Relaxed structures: Fm-3m Cs2TeCl6(110) on I-42d CuGaS2(110)

1 cell of Cs2TeCl6(110) on 2 of CuGaS2(110), with [1-10] along [1-10]; the film is strained by +2.2% and +0.8% in the plane and −0.6% along its normal. The learned potential PET-MAD placed the film on the substrate, for up to three pairs of terminations. DFT then relaxed up to 6 Å on each side of the interface, with the rest of the substrate held and the rest of the film rigid, and the same atoms of each slab alone.

The interface (30 Cl, 10 Cs, 24 Cu, 24 Ga, 48 S and 5 Te atoms), relaxed in r2SCAN+rVV10:
141
Lattice="4.3727 6.0972 0 -8.5019 6.0972 0 0 0 56" pbc="T T F"
S -3.189 2.337 7.534
S -5.254 8.434 7.534
S -7.486 5.406 7.858
S -1.048 5.406 7.858
Cu -1.369 3.237 8.387
Ga -5.573 6.471 8.379
Ga 0.864 6.471 8.379
Cu -3.434 9.334 8.387
Cu -6.149 8.968 9.555
Cu 0.289 8.968 9.555
S -4.242 5.25 9.733
S 2.195 5.25 9.733
Ga -2.126 6.092 9.731
Ga 4.312 6.092 9.731
S 0.088 2.283 9.766
S -1.976 8.38 9.766
S -3.174 2.287 11.6
Ga -1.013 3.061 11.61
S -7.455 5.346 11.617
S -1.018 5.346 11.617
Cu -5.294 6.093 11.595
Cu 1.143 6.093 11.595
S -5.239 8.384 11.6
Ga -3.078 9.158 11.61
Cu 0 0 13.486
S 0.029 2.285 13.488
Ga -4.251 3.049 13.486
Ga 2.186 3.049 13.486
S -4.22 5.337 13.484
S 2.218 5.337 13.484
Cu -2.065 6.097 13.486
S -2.035 8.382 13.488
S -3.187 2.288 15.363
Cu -1.032 3.049 15.362
S -1.003 5.334 15.36
Ga -5.283 6.097 15.362
Ga 1.154 6.097 15.362
S -5.252 8.385 15.363
Cu -3.097 9.146 15.362
S -3.067 11.431 15.36
Ga 0 0 17.237
S 0.031 2.288 17.236
Cu -4.251 3.049 17.237
Cu 2.186 3.049 17.237
S -4.221 5.334 17.239
S 2.216 5.334 17.239
Ga -2.065 6.097 17.237
S -2.033 8.385 17.236
Ga -1.032 3.049 19.113
S -7.438 5.337 19.115
S -1.001 5.337 19.115
Cu -5.283 6.097 19.113
Cu 1.154 6.097 19.113
S -5.254 8.382 19.111
S 1.183 8.382 19.111
Ga -3.097 9.146 19.113
Cu 0 0 20.989
S 0.029 2.285 20.991
Ga -4.251 3.049 20.989
Ga 2.186 3.049 20.989
S -4.22 5.337 20.987
S 2.218 5.337 20.987
Cu -2.065 6.097 20.989
S -2.035 8.382 20.991
S -3.187 2.288 22.866
Cu -1.032 3.049 22.865
S -1.003 5.334 22.863
Ga -5.283 6.097 22.865
Ga 1.154 6.097 22.865
S -5.252 8.385 22.866
Cu -3.097 9.146 22.865
S -3.067 11.431 22.863
S 0.029 2.285 24.732
S 2.232 5.323 24.744
Ga -8.486 6.098 24.748
Ga -2.07 6.103 24.725
S -2.07 8.392 24.75
Cu 0.085 9.149 24.734
S -4.231 5.343 24.76
Cu -6.316 9.133 24.753
Ga -1.03 3.043 26.627
S -0.957 5.332 26.563
S -5.313 8.304 26.638
S 1.2 8.325 26.561
Ga -3.191 9.124 26.635
S -3.044 11.414 26.629
Cu 1.235 6.023 26.687
Cu -5.181 5.966 26.813
Ga -4.497 3.416 27.915
Cu -2.394 6.252 27.986
Cu 4.045 6.184 28.136
Ga 1.995 3.198 28.328
S -0.081 2.302 28.535
S -2.023 8.415 28.48
S 2.061 5.371 28.683
S -4.22 5.374 28.798
Cl -5.415 8.404 30.28
Cl -3.298 11.328 30.464
Cs -2.36 8.27 32.1
Cl -0.169 2.086 32.246
Cs 2.004 5.181 32.171
Te -6.607 6.711 32.158
Cl -4.562 5.21 32.344
Cl 0.914 8.245 33.942
Cl -3.249 11.445 33.944
Cl -1.198 5.319 33.951
Cl -5.524 8.244 33.967
Cs -0.212 2.263 35.792
Cs -4.416 5.274 35.822
Cl 1.937 5.309 35.789
Te -0.138 6.801 35.76
Cl -2.205 8.301 35.759
Cl -1.214 5.328 37.56
Cl -5.511 8.275 37.629
Cl 0.926 8.274 37.558
Cl -3.281 11.426 37.627
Cl -0.168 2.187 39.419
Cl -4.489 5.324 39.417
Cs 1.991 5.268 39.418
Te -6.582 6.801 39.419
Cs -2.274 8.335 39.419
Cl -5.511 8.274 41.207
Cl -3.279 11.425 41.21
Cl -1.216 5.329 41.277
Cl 0.926 8.275 41.279
Cs -0.21 2.238 43.069
Cs -4.447 5.268 43.068
Cl 1.949 5.324 43.067
Te -0.144 6.801 43.068
Cl -2.233 8.284 43.069
Cl -1.182 5.34 44.905
Cl -5.541 8.264 44.9
Cl 0.893 8.263 44.903
Cl -3.257 11.435 44.897
Cs 2.123 5.183 46.622
Cs -2.413 8.425 46.611
Cl -0.166 2.193 46.705
Cl -4.502 5.315 46.705
Te -6.584 6.801 46.776
Cl -5.493 8.323 48.469
Cl -3.3 11.367 48.465

The strained slab of Fm-3m Cs2TeCl6(110) alone (30 Cl, 10 Cs and 5 Te atoms), relaxed in r2SCAN+rVV10:
45
Lattice="4.3727 6.0972 0 -8.5019 6.0972 0 0 0 32" pbc="T T F"
Cl -5.499 8.312 6.947
Cl -3.32 11.365 6.949
Te -6.593 6.791 8.636
Cl -0.167 2.186 8.71
Cl -4.511 5.301 8.706
Cs 2.11 5.169 8.819
Cs -2.412 8.418 8.805
Cl -1.204 5.34 10.511
Cl 0.899 8.248 10.516
Cl -5.538 8.25 10.515
Cl -3.268 11.426 10.52
Cs -0.207 2.219 12.342
Cs -4.467 5.276 12.338
Cl 1.916 5.298 12.378
Te -0.156 6.795 12.354
Cl -2.225 8.291 12.375
Cl -1.225 5.32 14.144
Cl 0.915 8.266 14.141
Cl -5.522 8.267 14.213
Cl -3.291 11.418 14.211
Cl -0.179 2.179 16.003
Cl -4.499 5.316 16.001
Cs 1.98 5.26 16.002
Te -6.592 6.793 16.002
Cs -2.285 8.327 16.003
Cl -5.522 8.266 17.791
Cl -3.289 11.417 17.794
Cl -1.226 5.321 17.861
Cl 0.915 8.267 17.863
Cs -0.22 2.23 19.652
Cs -4.457 5.26 19.651
Cl 1.938 5.316 19.651
Te -0.155 6.793 19.652
Cl -2.243 8.276 19.652
Cl -1.193 5.332 21.489
Cl -5.552 8.256 21.484
Cl 0.882 8.255 21.487
Cl -3.268 11.427 21.481
Cs 2.112 5.175 23.206
Cs -2.423 8.417 23.195
Cl -0.176 2.185 23.289
Cl -4.513 5.307 23.288
Te -6.595 6.793 23.36
Cl -3.311 11.359 25.049
Cl -5.503 8.315 25.053
